Relaxed point defects in Sc2C3N6 (R-3c)

Each is one defect in a periodic cell, named by the atoms that it adds and removes. Nearby atoms may have rearranged, and its site needn't be the most stable one. Unless it was free, the lattice is the bulk crystal's, which may come from another functional.

One interstitial N atom (C18N37Sc12, charge +2, atomic moments summing to 0.7 μB), loosely relaxed in r2SCAN:
67
Lattice="-2.9793 -1.7201 -9.6534 -8.938 -5.1603 0 -8.938 5.1603 0" pbc="T T T"
Sc -8.872 -5.101 -9.63
Sc -17.601 -3.519 -9.56
Sc -11.871 -3.459 -9.6
Sc -14.848 1.673 -9.628
N -11.255 2.947 -9.646
N -10.725 2.077 -8.677
N -11.242 -1.659 -8.476
N -13.579 0.336 -8.453
N -10.627 -4.751 -8.376
N -13.637 -3.825 -8.368
N -7.689 -3.777 -8.412
N -5.311 -1.781 -8.407
N -17.109 -1.716 -8.436
N -7.67 0.258 -8.402
C -11.192 1.985 -7.484
C -10.984 -1.502 -7.29
C -13.694 -0.009 -7.283
C -10.741 -5.084 -7.208
C -13.972 -3.605 -7.214
C -8.006 -3.575 -7.245
C -5.076 -1.592 -7.22
C -16.893 -1.532 -7.242
C -7.742 -0.028 -7.209
N -11.458 1.771 -6.346
N -14.339 -3.435 -6.054
N -8.356 -3.424 -6.085
N -10.741 -1.302 -6.108
N -13.754 -0.338 -6.105
N -10.804 -5.43 -6.037
N -4.842 -1.367 -6.041
N -16.704 -1.311 -6.05
N -7.779 -0.307 -6.028
Sc -14.914 -1.749 -4.898
Sc -8.981 -1.706 -4.882
Sc -3.064 -1.645 -4.855
Sc -9.027 -5.121 -4.824
Sc -11.98 -0.002 -4.829
Sc -6 0.013 -4.739
N -12.535 1.75 -3.653
N -10.139 3.741 -3.677
N -9.593 -3.421 -3.614
N -7.202 -1.373 -3.572
N -13.152 -1.335 -3.599
N -10.194 -0.317 -3.621
N -4.19 -0.321 -3.572
N -6.554 1.765 -3.523
N -16.212 -0.353 -3.299
C -9.867 -0.177 -2.457
C -12.844 1.843 -2.469
C -10.141 3.336 -2.523
C -9.842 -3.291 -2.424
C -7.134 -1.769 -2.418
C -13.051 -1.688 -2.432
C -3.862 -0.156 -2.404
C -6.798 1.885 -2.331
C -16.24 -0.272 -2.116
N -10.184 2.941 -1.368
N -7.124 -2.162 -1.257
N -13.004 -2.034 -1.258
N -9.502 -0.081 -1.29
N -13.127 1.97 -1.285
N -10.062 -3.125 -1.232
N -3.511 -0.036 -1.24
N -7.035 2.054 -1.136
N -16.087 -0.187 -0.835
Sc -8.954 1.612 -0.19
Sc -11.799 -3.511 -0.029

One interstitial N atom (C18N37Sc12, charge -2, atomic moments summing to 0.7 μB), loosely relaxed in r2SCAN:
67
Lattice="-2.9793 -1.7201 -9.6534 -8.938 -5.1603 0 -8.938 5.1603 0" pbc="T T T"
Sc -11.884 -3.433 -9.634
Sc -9.128 1.753 -9.506
Sc -5.723 -3.303 -9.4
N -13.823 -0.096 -8.569
N -11.216 -1.742 -8.458
N -10.881 1.411 -8.47
N -10.667 -4.78 -8.424
N -13.681 -3.686 -8.445
N -7.649 -3.739 -8.367
N -17.307 -1.658 -8.384
N -7.817 0.455 -8.375
N -5.602 -1.43 -8.301
N -12.899 2.421 -7.926
C -11.671 1.872 -7.498
C -13.769 -0.272 -7.364
C -13.954 -3.554 -7.261
C -4.743 -1.785 -7.314
C -10.94 -1.577 -7.279
C -10.69 -5.127 -7.249
C -7.957 -3.569 -7.198
C -16.971 -1.541 -7.215
C -7.796 0.065 -7.218
N -11.494 1.75 -6.189
N -10.663 -5.476 -6.079
N -14.255 -3.44 -6.081
N -10.687 -1.385 -6.098
N -4.678 -1.317 -6.088
N -13.684 -0.432 -6.145
N -7.731 -0.32 -6.059
N -8.286 -3.441 -6.026
N -16.659 -1.381 -6.043
Sc -14.842 -1.734 -4.856
Sc -8.915 -1.692 -4.887
Sc -5.847 -0.067 -4.873
Sc -11.903 0.086 -4.893
Sc -11.914 3.415 -4.905
Sc -17.843 0 -4.761
N -10.094 -0.292 -3.663
N -9.523 -3.412 -3.583
N -7.097 -1.419 -3.619
N -13.083 -1.315 -3.599
N -16.043 -0.334 -3.571
N -6.505 1.708 -3.601
N -10.071 3.797 -3.584
N -4.136 -0.354 -3.538
N -12.429 1.723 -3.548
C -9.795 -0.144 -2.484
C -9.845 -3.269 -2.409
C -7.073 -1.727 -2.437
C -13.115 -1.642 -2.413
C -3.844 -0.154 -2.368
C -15.785 -0.108 -2.394
C -12.728 1.903 -2.372
C -6.817 1.854 -2.429
C -10.061 3.462 -2.406
N -7.097 -2.037 -1.252
N -9.466 -0.036 -1.313
N -7.117 2.038 -1.256
N -10.139 -3.084 -1.238
N -13.196 -1.97 -1.24
N -3.529 0.014 -1.196
N -15.509 0.078 -1.219
N -13.011 2.126 -1.205
N -10.087 3.129 -1.234
Sc -8.902 1.716 -0.053
Sc -11.99 -3.356 -0.018
Sc -5.847 -3.372 -0.046

One interstitial Sc atom (C18N36Sc13, charge +3), loosely relaxed in r2SCAN:
67
Lattice="-2.9793 -1.7201 -9.6534 -8.938 -5.1603 0 -8.938 5.1603 0" pbc="T T T"
Sc -8.925 1.697 -9.612
N -10.717 -4.806 -8.477
N -13.705 -3.796 -8.472
N -11.341 -1.737 -8.453
N -7.749 -3.772 -8.431
N -17.294 -1.703 -8.427
N -5.354 -1.72 -8.423
N -13.711 0.343 -8.41
N -7.715 0.347 -8.436
N -10.708 1.357 -8.405
C -10.751 -5.131 -7.301
C -13.969 -3.61 -7.299
C -11.044 -1.6 -7.281
C -7.759 0.021 -7.259
C -7.844 -3.598 -7.238
C -5.152 -1.73 -7.234
C -16.989 -1.575 -7.247
C -13.82 0.165 -7.221
C -10.985 1.548 -7.23
N -10.737 -5.455 -6.117
N -14.255 -3.461 -6.111
N -16.706 -1.397 -6.068
N -10.771 -1.425 -6.095
N -7.751 -0.315 -6.078
N -11.296 1.698 -6.051
N -7.924 -3.451 -6.003
N -4.976 -1.741 -5.996
N -13.916 0.012 -5.985
Sc -14.888 -1.781 -4.931
Sc -8.978 -1.686 -4.942
Sc -14.897 1.718 -4.875
Sc -11.872 3.462 -4.946
Sc -17.923 -0.03 -4.801
Sc -11.878 -0.034 -4.802
Sc -5.965 0.056 -4.818
N -6.937 -1.736 -3.758
N -9.557 -3.422 -3.694
N -13.106 -1.409 -3.659
N -4.15 -0.329 -3.673
N -15.88 0.017 -3.744
N -12.937 1.727 -3.734
N -10.084 -0.298 -3.644
N -6.602 1.737 -3.627
N -10.119 3.727 -3.625
C -9.866 -3.271 -2.514
C -7.033 -1.887 -2.522
C -13.097 -1.744 -2.478
C -9.809 -0.121 -2.458
C -3.864 -0.148 -2.495
C -15.702 0.008 -2.505
C -13.011 1.877 -2.499
C -6.884 1.885 -2.438
C -10.101 3.408 -2.44
N -10.141 -3.078 -1.34
N -13.137 -2.068 -1.3
N -7.139 -2.063 -1.333
N -15.496 0 -1.317
N -9.512 0.017 -1.285
N -3.556 -0.019 -1.316
N -13.102 2.053 -1.306
N -7.145 2.071 -1.263
N -10.13 3.087 -1.262
Sc -11.925 -3.421 -0.123
Sc -8.899 1.723 -0.056
Sc -8.971 -1.724 -0.026
Sc -2.966 -1.696 -0.048
Sc -14.905 1.701 -0.031

One interstitial Sc atom (C18N36Sc13, charge +2, atomic moments summing to 0.7 μB), loosely relaxed in r2SCAN:
67
Lattice="-2.9793 -1.7201 -9.6534 -8.938 -5.1603 0 -8.938 5.1603 0" pbc="T T T"
Sc -8.929 1.706 -9.624
N -10.713 -4.809 -8.472
N -13.696 -3.799 -8.471
N -11.338 -1.736 -8.462
N -7.737 -3.778 -8.426
N -17.292 -1.706 -8.447
N -5.364 -1.73 -8.414
N -13.718 0.348 -8.406
N -7.723 0.344 -8.445
N -10.717 1.37 -8.423
C -10.747 -5.136 -7.296
C -13.963 -3.611 -7.296
C -16.982 -1.575 -7.268
C -11.045 -1.601 -7.286
C -7.764 0.011 -7.269
C -7.857 -3.603 -7.231
C -5.147 -1.716 -7.223
C -13.811 0.152 -7.215
C -10.996 1.561 -7.249
N -10.735 -5.462 -6.114
N -14.253 -3.462 -6.113
N -16.695 -1.394 -6.092
N -10.774 -1.429 -6.102
N -7.754 -0.328 -6.091
N -11.307 1.712 -6.072
N -8.005 -3.454 -6.006
N -4.942 -1.666 -5.995
N -13.868 -0.057 -5.989
Sc -5.96 -3.441 -4.87
Sc -14.889 -1.769 -4.928
Sc -8.979 -1.698 -4.932
Sc -2.954 -1.697 -4.935
Sc -17.901 -0.027 -4.81
Sc -11.871 -0.023 -4.814
Sc -5.969 0.047 -4.816
N -9.548 -3.434 -3.665
N -6.987 -1.667 -3.749
N -13.099 -1.393 -3.653
N -15.912 -0.058 -3.744
N -12.849 1.73 -3.736
N -10.081 -0.295 -3.637
N -4.16 -0.329 -3.649
N -6.6 1.74 -3.63
N -10.122 3.739 -3.626
C -9.858 -3.283 -2.488
C -7.043 -1.876 -2.523
C -13.088 -1.732 -2.475
C -9.809 -0.123 -2.453
C -3.871 -0.148 -2.473
C -15.706 -0.007 -2.516
C -12.996 1.88 -2.511
C -6.888 1.889 -2.446
C -10.107 3.413 -2.444
N -10.136 -3.091 -1.313
N -13.128 -2.064 -1.298
N -7.135 -2.072 -1.331
N -15.488 0.009 -1.325
N -9.515 0.012 -1.277
N -3.56 -0.016 -1.295
N -13.114 2.056 -1.316
N -7.154 2.076 -1.271
N -10.138 3.087 -1.268
Sc -11.924 -3.429 -0.11
Sc -2.969 -1.712 -0.055
Sc -8.917 1.722 -0.058
Sc -8.953 -1.723 -0.023
Sc -14.903 1.71 -0.028

One interstitial C atom (C19N36Sc12, charge +4), loosely relaxed in r2SCAN:
67
Lattice="-2.9793 -1.7201 -9.6534 -8.938 -5.1603 0 -8.938 5.1603 0" pbc="T T T"
Sc -11.889 -3.573 -9.6
Sc -17.812 0.033 -9.648
Sc -8.7 1.599 -9.564
Sc -5.997 -3.448 -9.509
N -10.936 2.091 -8.798
N -13.589 0.274 -8.558
N -17.196 -1.752 -8.458
N -11.198 -1.79 -8.453
N -10.667 -4.903 -8.373
N -13.658 -3.864 -8.389
N -7.767 -3.773 -8.414
N -5.343 -1.761 -8.354
N -7.719 0.245 -8.397
C -11.391 1.976 -7.603
C -13.685 -0.063 -7.375
C -16.941 -1.558 -7.271
C -10.959 -1.561 -7.268
C -10.734 -5.202 -7.194
C -13.971 -3.644 -7.228
C -8.053 -3.549 -7.243
C -5.101 -1.582 -7.169
C -7.763 -0.021 -7.196
N -11.57 1.807 -6.446
N -13.719 -0.364 -6.193
N -14.314 -3.47 -6.064
N -8.362 -3.379 -6.079
N -16.712 -1.315 -6.089
N -10.736 -1.287 -6.104
N -10.749 -5.516 -6.004
N -4.859 -1.372 -5.989
N -7.77 -0.289 -6.013
Sc -14.882 -1.762 -4.967
Sc -8.982 -5.049 -4.903
Sc -8.975 -1.658 -4.842
Sc -3.109 -1.643 -4.839
Sc -11.994 0.008 -4.825
Sc -6.01 0.041 -4.7
N -9.573 -3.427 -3.626
N -13.164 -1.322 -3.615
N -10.216 -0.318 -3.606
N -12.45 1.77 -3.624
N -7.205 -1.348 -3.535
N -4.169 -0.306 -3.548
N -16.064 -0.236 -3.475
N -6.565 1.81 -3.532
N -10.139 3.859 -3.326
C -9.851 -3.315 -2.44
C -7.141 -1.798 -2.403
C -13.092 -1.684 -2.45
C -9.905 -0.2 -2.438
C -3.843 -0.18 -2.376
C -12.753 1.87 -2.435
C -16.244 -0.223 -2.312
C -6.814 1.869 -2.339
C -9.779 3.875 -2.205
N -7.144 -2.252 -1.263
N -13.076 -2.039 -1.274
N -9.559 -0.118 -1.261
N -10.089 -3.193 -1.246
N -3.469 -0.094 -1.215
N -13.029 2.003 -1.248
N -7.061 1.982 -1.135
N -16.31 -0.231 -1.013
N -9.49 3.753 -0.939
C -8.359 4.23 -0.373
Sc -8.878 1.409 -0.101
Sc -2.917 1.662 -0.043

One interstitial C atom (C19N36Sc12, charge +3, atomic moments summing to 0.6 μB), loosely relaxed in r2SCAN:
67
Lattice="-2.9793 -1.7201 -9.6534 -8.938 -5.1603 0 -8.938 5.1603 0" pbc="T T T"
Sc -8.92 -5.143 -9.652
Sc -11.903 -3.518 -9.604
Sc -8.78 1.592 -9.582
Sc -6.006 -3.439 -9.526
N -10.977 1.864 -8.801
N -13.631 0.29 -8.54
N -10.685 -4.85 -8.374
N -13.682 -3.83 -8.399
N -7.768 -3.798 -8.414
N -17.265 -1.766 -8.44
N -11.23 -1.75 -8.448
N -5.366 -1.75 -8.362
N -7.739 0.261 -8.404
C -11.3 1.934 -7.561
C -13.701 -0.037 -7.355
C -16.972 -1.571 -7.261
C -10.967 -1.551 -7.264
C -10.732 -5.156 -7.193
C -13.983 -3.618 -7.233
C -8.042 -3.579 -7.238
C -5.08 -1.574 -7.185
C -7.765 -0.026 -7.209
N -11.467 1.827 -6.389
N -13.715 -0.341 -6.171
N -14.311 -3.453 -6.064
N -8.339 -3.41 -6.07
N -16.71 -1.33 -6.087
N -10.724 -1.306 -6.096
N -10.727 -5.474 -6.007
N -4.805 -1.362 -6.013
N -7.752 -0.315 -6.029
Sc -14.883 -1.739 -4.937
Sc -8.962 -5.083 -4.844
Sc -8.962 -1.673 -4.847
Sc -3.046 -1.64 -4.835
Sc -11.966 0.02 -4.825
Sc -5.986 0.029 -4.73
N -9.553 -3.42 -3.614
N -13.128 -1.325 -3.617
N -10.181 -0.31 -3.618
N -4.167 -0.311 -3.561
N -12.465 1.768 -3.622
N -6.552 1.784 -3.56
N -7.182 -1.353 -3.55
N -16.08 -0.304 -3.45
N -10.138 3.837 -3.382
C -9.851 -3.288 -2.434
C -7.137 -1.775 -2.405
C -13.088 -1.676 -2.447
C -9.884 -0.165 -2.446
C -3.846 -0.171 -2.389
C -6.799 1.834 -2.365
C -12.778 1.869 -2.438
C -16.211 -0.289 -2.268
C -9.775 3.788 -2.249
N -10.114 -3.132 -1.25
N -7.153 -2.199 -1.254
N -13.102 -2.025 -1.269
N -9.556 -0.056 -1.268
N -13.065 2.002 -1.252
N -3.488 -0.071 -1.224
N -7.037 1.93 -1.163
N -16.294 -0.247 -0.987
N -9.488 3.649 -1.008
C -8.456 4.317 -0.294
Sc -8.872 1.5 -0.096
Sc -11.871 -3.478 -0.048

N in place of one Sc atom (C18N37Sc11, charge +2, atomic moments summing to 1.4 μB), loosely relaxed in r2SCAN:
66
Lattice="-2.9793 -1.7201 -9.6534 -8.938 -5.1603 0 -8.938 5.1603 0" pbc="T T T"
Sc -17.868 -3.436 -9.652
Sc -12.015 -3.407 -9.576
Sc -14.985 1.659 -9.568
N -5.39 -1.718 -8.599
N -13.853 -3.676 -8.485
N -13.711 0.35 -8.469
N -10.81 1.438 -8.492
N -7.843 -3.743 -8.403
N -17.392 -1.708 -8.372
N -11.308 -1.667 -8.424
N -7.814 0.331 -8.391
N -11.106 -4.826 -7.971
C -5.102 -1.598 -7.39
C -14.05 -3.6 -7.281
C -13.721 -0.037 -7.298
C -10.982 1.547 -7.276
C -8.024 -3.544 -7.212
C -17.026 -1.575 -7.213
C -10.976 -1.559 -7.243
C -7.786 0.005 -7.212
C -11.135 -5.114 -6.82
N -4.849 -1.451 -6.221
N -14.251 -3.559 -6.079
N -10.674 -1.412 -6.072
N -13.683 -0.428 -6.143
N -11.111 1.574 -6.071
N -8.229 -3.383 -6.019
N -16.682 -1.4 -6.048
N -7.712 -0.321 -6.032
N -10.788 -5.25 -5.589
Sc -14.833 -1.851 -4.902
Sc -5.868 -0.155 -4.859
Sc -8.894 -1.674 -4.817
Sc -11.956 -0.018 -4.769
Sc -17.582 0.109 -4.766
N -2.449 -0.761 -4.539
N -3.626 -0.26 -3.965
N -13.029 -1.564 -3.664
N -10.324 4.038 -3.74
N -15.981 -0.484 -3.554
N -10.128 -0.347 -3.582
N -9.397 -3.436 -3.523
N -7.043 -1.404 -3.484
N -12.687 1.446 -3.48
N -6.373 1.57 -3.549
C -3.573 -0.1 -2.69
C -10.405 3.457 -2.602
C -13.073 -1.812 -2.471
C -9.781 -3.292 -2.369
C -15.758 -0.207 -2.384
C -9.887 -0.174 -2.401
C -12.948 1.75 -2.353
C -6.793 1.787 -2.421
C -7.121 -1.737 -2.309
N -3.594 0.031 -1.512
N -10.263 2.99 -1.522
N -13.159 -2.073 -1.276
N -7.187 2.066 -1.289
N -10.149 -3.114 -1.217
N -15.526 0.015 -1.209
N -9.618 -0.035 -1.213
N -13.192 2.113 -1.181
N -7.246 -2.081 -1.132
Sc -8.961 1.661 -0.099
Sc -11.954 -3.39 -0.042
Sc -14.886 1.72 -0.049

N in place of one Sc atom (C18N37Sc11, charge -2), loosely relaxed in r2SCAN:
66
Lattice="-2.9793 -1.7201 -9.6534 -8.938 -5.1603 0 -8.938 5.1603 0" pbc="T T T"
Sc -5.96 -3.418 -9.652
Sc -8.906 -5.139 -9.638
Sc -11.912 -3.445 -9.526
N -10.761 1.45 -8.615
N -5.266 -1.734 -8.486
N -13.671 0.321 -8.481
N -13.716 -3.744 -8.42
N -7.73 -3.73 -8.378
N -17.241 -1.738 -8.442
N -11.29 -1.675 -8.418
N -7.753 0.345 -8.408
N -10.725 -4.831 -8.156
C -11.008 1.412 -7.389
C -5.15 -1.594 -7.254
C -16.907 -1.526 -7.283
C -13.705 -0.043 -7.313
C -14.022 -3.603 -7.247
C -7.978 -3.534 -7.2
C -11.013 -1.644 -7.22
C -7.85 0.025 -7.228
C -10.763 -5.166 -6.983
N -13.701 -0.423 -6.151
N -11.262 1.335 -6.225
N -14.359 -3.493 -6.082
N -5.064 -1.432 -6.067
N -16.595 -1.261 -6.136
N -8.243 -3.383 -6.017
N -10.769 -1.597 -6.028
N -7.903 -0.285 -6.049
N -10.787 -5.318 -5.744
N -10.377 3.799 -5.013
Sc -14.875 -1.765 -4.916
Sc -8.967 -1.704 -4.842
Sc -11.968 -0.016 -4.804
Sc -5.989 -0.045 -4.796
Sc -17.733 0.063 -4.752
N -13.082 -1.61 -3.682
N -6.857 1.769 -3.748
N -15.975 -0.363 -3.584
N -10.171 -0.368 -3.566
N -10.407 4.204 -3.629
N -9.396 -3.385 -3.506
N -7.202 -1.357 -3.501
N -4.468 0.029 -3.426
N -12.722 1.35 -3.436
C -10.309 3.5 -2.608
C -13.075 -1.854 -2.484
C -6.998 1.894 -2.545
C -9.877 -0.194 -2.394
C -15.728 -0.135 -2.409
C -9.752 -3.273 -2.346
C -7.158 -1.7 -2.333
C -4.028 0.011 -2.316
C -12.938 1.713 -2.316
N -10.208 3.013 -1.494
N -13.096 -2.093 -1.284
N -7.136 2.052 -1.336
N -10.074 -3.117 -1.175
N -7.171 -2.049 -1.154
N -9.549 -0.058 -1.222
N -15.473 0.05 -1.231
N -3.543 -0.004 -1.171
N -13.158 2.108 -1.154
Sc -8.916 1.748 -0.12
Sc -2.966 1.667 -0.021
Sc -5.956 3.423 -0.002

N in place of one Sc atom (C18N37Sc11, charge -4), loosely relaxed in r2SCAN:
66
Lattice="-2.9793 -1.7201 -9.6534 -8.938 -5.1603 0 -8.938 5.1603 0" pbc="T T T"
Sc -11.903 -3.513 -9.574
Sc -11.917 -0.015 -9.647
Sc -14.904 1.709 -9.648
Sc -8.961 1.68 -9.623
N -13.745 -3.769 -8.569
N -10.748 -4.879 -8.47
N -7.834 0.167 -8.491
N -10.742 1.391 -8.492
N -7.765 -3.812 -8.371
N -17.264 -1.777 -8.401
N -11.312 -1.779 -8.366
N -5.34 -1.766 -8.447
N -13.737 0.266 -8.366
C -14.316 -3.591 -7.496
C -7.91 -0.128 -7.306
C -10.926 1.427 -7.259
C -10.623 -5.119 -7.248
C -7.922 -3.619 -7.174
C -10.996 -1.716 -7.181
C -16.914 -1.583 -7.238
C -5.161 -1.635 -7.216
C -13.678 -0.129 -7.212
N -14.955 -3.47 -6.483
N -10.451 -5.347 -6.085
N -16.566 -1.349 -6.097
N -13.575 -0.537 -6.063
N -7.928 -0.404 -6.119
N -11.11 1.429 -6.073
N -8.092 -3.46 -5.975
N -10.707 -1.617 -6.001
N -5.012 -1.482 -6.033
Sc -14.666 -2.028 -4.863
Sc -5.999 0.046 -4.933
Sc -8.889 -1.809 -4.847
Sc -17.732 -0.102 -4.767
Sc -11.87 -0.004 -4.747
N -13.386 -3.851 -4.632
N -15.808 -0.386 -3.652
N -6.993 1.69 -3.676
N -9.387 -3.503 -3.556
N -7.073 -1.403 -3.585
N -10.06 -0.434 -3.568
N -13.004 -1.39 -3.481
N -4.21 0.729 -3.467
N -12.542 1.478 -3.45
N -9.719 3.801 -3.402
C -15.637 -0.186 -2.465
C -7.083 1.847 -2.476
C -9.752 -3.377 -2.398
C -7.084 -1.742 -2.414
C -9.792 -0.217 -2.396
C -3.871 0.297 -2.404
C -13.017 -1.72 -2.315
C -12.842 1.754 -2.324
C -9.936 3.408 -2.296
N -15.448 -0.023 -1.258
N -7.172 2.032 -1.257
N -10.09 -3.202 -1.24
N -7.147 -2.089 -1.24
N -9.5 -0.053 -1.223
N -3.552 -0.077 -1.244
N -13.143 2.061 -1.159
N -13.076 -2.066 -1.138
N -10.168 2.986 -1.149
Sc -2.972 1.581 -0.047
Sc -14.895 1.678 -0.013

N in place of one Sc atom (C18N37Sc11, charge +3, atomic moments summing to 0.7 μB), loosely relaxed in r2SCAN:
66
Lattice="-2.9793 -1.7201 -9.6534 -8.938 -5.1603 0 -8.938 5.1603 0" pbc="T T T"
Sc -12.058 -3.384 -9.622
Sc -14.956 1.637 -9.481
N -5.39 -1.704 -8.596
N -13.912 -3.612 -8.522
N -13.676 0.333 -8.452
N -10.779 1.421 -8.47
N -7.859 -3.757 -8.42
N -17.422 -1.672 -8.39
N -11.293 -1.704 -8.424
N -7.83 0.335 -8.391
N -11.383 -4.714 -7.833
C -5.111 -1.58 -7.383
C -14.091 -3.574 -7.312
C -13.692 -0.046 -7.279
C -10.929 1.541 -7.253
C -8.047 -3.556 -7.232
C -17.019 -1.566 -7.24
C -10.981 -1.588 -7.239
C -7.823 0.005 -7.214
C -11.344 -5.084 -6.718
N -4.865 -1.426 -6.214
N -14.261 -3.576 -6.104
N -16.642 -1.416 -6.082
N -10.698 -1.437 -6.064
N -13.661 -0.426 -6.123
N -8.255 -3.393 -6.039
N -7.769 -0.326 -6.033
N -11.035 1.583 -6.045
N -10.796 -5.549 -5.629
Sc -14.796 -1.87 -4.911
Sc -5.958 -0.151 -4.887
Sc -8.925 -1.701 -4.815
Sc -11.935 -0.012 -4.773
Sc -17.504 0.086 -4.805
N -2.345 -0.631 -4.435
N -3.548 -0.276 -3.99
N -13.012 -1.543 -3.656
N -10.27 4.061 -3.693
N -9.45 -3.503 -3.556
N -15.933 -0.473 -3.597
N -10.128 -0.362 -3.586
N -7.07 -1.426 -3.486
N -12.615 1.527 -3.515
N -6.346 1.561 -3.546
C -3.599 -0.154 -2.689
C -13.064 -1.814 -2.468
C -10.369 3.54 -2.516
C -9.82 -3.33 -2.398
C -15.712 -0.202 -2.425
C -9.891 -0.163 -2.41
C -12.864 1.797 -2.377
C -6.78 1.785 -2.423
C -7.144 -1.761 -2.311
N -3.685 0.007 -1.528
N -10.213 3.077 -1.446
N -13.165 -2.1 -1.281
N -15.482 0.011 -1.251
N -7.184 2.075 -1.298
N -10.181 -3.13 -1.246
N -9.631 0 -1.223
N -13.098 2.135 -1.196
N -7.261 -2.108 -1.131
Sc -8.917 1.635 -0.065
Sc -14.812 1.722 -0.134
Sc -11.973 -3.369 -0.025
Sc -14.885 -1.712 -0.008

N in place of one Sc atom (C18N37Sc11, charge +1, atomic moments summing to 0.7 μB), loosely relaxed in r2SCAN:
66
Lattice="-2.9793 -1.7201 -9.6534 -8.938 -5.1603 0 -8.938 5.1603 0" pbc="T T T"
Sc -12.028 -3.386 -9.58
Sc -14.971 1.665 -9.556
Sc -9.007 1.708 -9.596
N -5.415 -1.705 -8.629
N -13.878 -3.658 -8.503
N -13.727 0.347 -8.456
N -10.814 1.417 -8.536
N -7.846 -3.737 -8.396
N -17.396 -1.688 -8.357
N -11.333 -1.717 -8.399
N -7.796 0.339 -8.382
N -11.166 -4.829 -7.951
C -5.118 -1.552 -7.424
C -14.066 -3.579 -7.299
C -13.723 -0.031 -7.284
C -10.982 1.5 -7.298
C -8.018 -3.553 -7.202
C -17.018 -1.567 -7.201
C -10.985 -1.624 -7.22
C -7.791 0.006 -7.206
C -11.168 -5.145 -6.809
N -4.851 -1.367 -6.266
N -14.26 -3.538 -6.097
N -13.674 -0.419 -6.129
N -11.146 1.547 -6.111
N -8.211 -3.401 -6.006
N -10.677 -1.509 -6.049
N -16.657 -1.403 -6.039
N -7.734 -0.326 -6.026
N -10.772 -5.319 -5.596
Sc -14.788 -1.838 -4.88
Sc -5.877 -0.139 -4.878
Sc -8.907 -1.674 -4.812
Sc -11.888 0.047 -4.814
Sc -17.581 0.089 -4.77
N -2.448 -0.792 -4.538
N -3.623 -0.267 -3.971
N -13.003 -1.527 -3.655
N -10.319 4.04 -3.732
N -15.986 -0.488 -3.558
N -10.094 -0.331 -3.584
N -6.346 1.575 -3.561
N -9.396 -3.45 -3.526
N -7.029 -1.408 -3.482
N -12.669 1.462 -3.472
C -3.583 -0.1 -2.696
C -10.405 3.461 -2.592
C -13.077 -1.79 -2.465
C -9.79 -3.295 -2.375
C -15.753 -0.206 -2.389
C -9.862 -0.158 -2.399
C -6.777 1.777 -2.431
C -7.116 -1.741 -2.309
C -12.93 1.756 -2.345
N -3.613 0.039 -1.522
N -10.254 3 -1.51
N -13.192 -2.067 -1.275
N -7.176 2.037 -1.302
N -10.165 -3.111 -1.228
N -15.514 0.021 -1.22
N -9.603 -0.017 -1.211
N -13.178 2.119 -1.171
N -7.249 -2.089 -1.132
Sc -11.987 -3.379 -0.058
Sc -14.869 1.718 -0.058
Sc -8.907 1.688 -0.032

N in place of one Sc atom (C18N37Sc11, charge -1, atomic moments summing to 0.7 μB), loosely relaxed in r2SCAN:
66
Lattice="-2.9793 -1.7201 -9.6534 -8.938 -5.1603 0 -8.938 5.1603 0" pbc="T T T"
Sc -11.943 -3.436 -9.559
Sc -5.967 -3.41 -9.642
Sc -8.925 1.669 -9.636
N -10.751 1.413 -8.582
N -5.279 -1.761 -8.484
N -13.662 0.325 -8.509
N -13.721 -3.775 -8.431
N -7.762 -3.735 -8.385
N -17.264 -1.748 -8.393
N -11.295 -1.711 -8.416
N -7.742 0.326 -8.399
N -10.814 -4.901 -8.147
C -14.024 -3.602 -7.261
C -5.144 -1.572 -7.259
C -13.699 -0.019 -7.333
C -10.958 1.429 -7.348
C -7.971 -3.503 -7.208
C -11.018 -1.65 -7.217
C -16.948 -1.535 -7.234
C -7.844 0.04 -7.211
C -10.815 -5.281 -7.007
N -13.703 -0.379 -6.165
N -11.167 1.409 -6.169
N -14.354 -3.464 -6.096
N -5.036 -1.351 -6.084
N -16.649 -1.271 -6.076
N -8.206 -3.311 -6.022
N -10.773 -1.571 -6.027
N -7.904 -0.235 -6.025
N -10.561 -5.498 -5.786
Sc -14.851 -1.754 -4.917
N -2.162 -1.247 -4.885
Sc -8.651 -4.973 -4.753
Sc -8.975 -1.637 -4.826
Sc -11.97 0.014 -4.808
Sc -5.992 -0.017 -4.782
N -10.178 3.967 -3.834
N -13.074 -1.58 -3.672
N -6.837 1.806 -3.729
N -15.914 -0.292 -3.576
N -10.186 -0.327 -3.557
N -9.451 -3.396 -3.539
N -7.203 -1.344 -3.476
N -4.426 0.09 -3.448
N -12.739 1.389 -3.449
C -10.278 3.394 -2.706
C -13.075 -1.855 -2.48
C -6.997 1.916 -2.527
C -9.783 -3.285 -2.366
C -9.892 -0.178 -2.383
C -15.683 -0.114 -2.388
C -7.156 -1.711 -2.314
C -3.991 0.026 -2.339
C -12.936 1.714 -2.317
N -10.201 2.987 -1.582
N -13.108 -2.125 -1.285
N -7.153 2.059 -1.317
N -10.084 -3.135 -1.195
N -9.563 -0.063 -1.209
N -15.446 0.02 -1.202
N -3.51 -0.029 -1.193
N -7.17 -2.086 -1.141
N -13.131 2.076 -1.138
Sc -8.893 1.7 -0.085
Sc -14.836 1.72 -0.001
Sc -2.974 1.651 -0.021
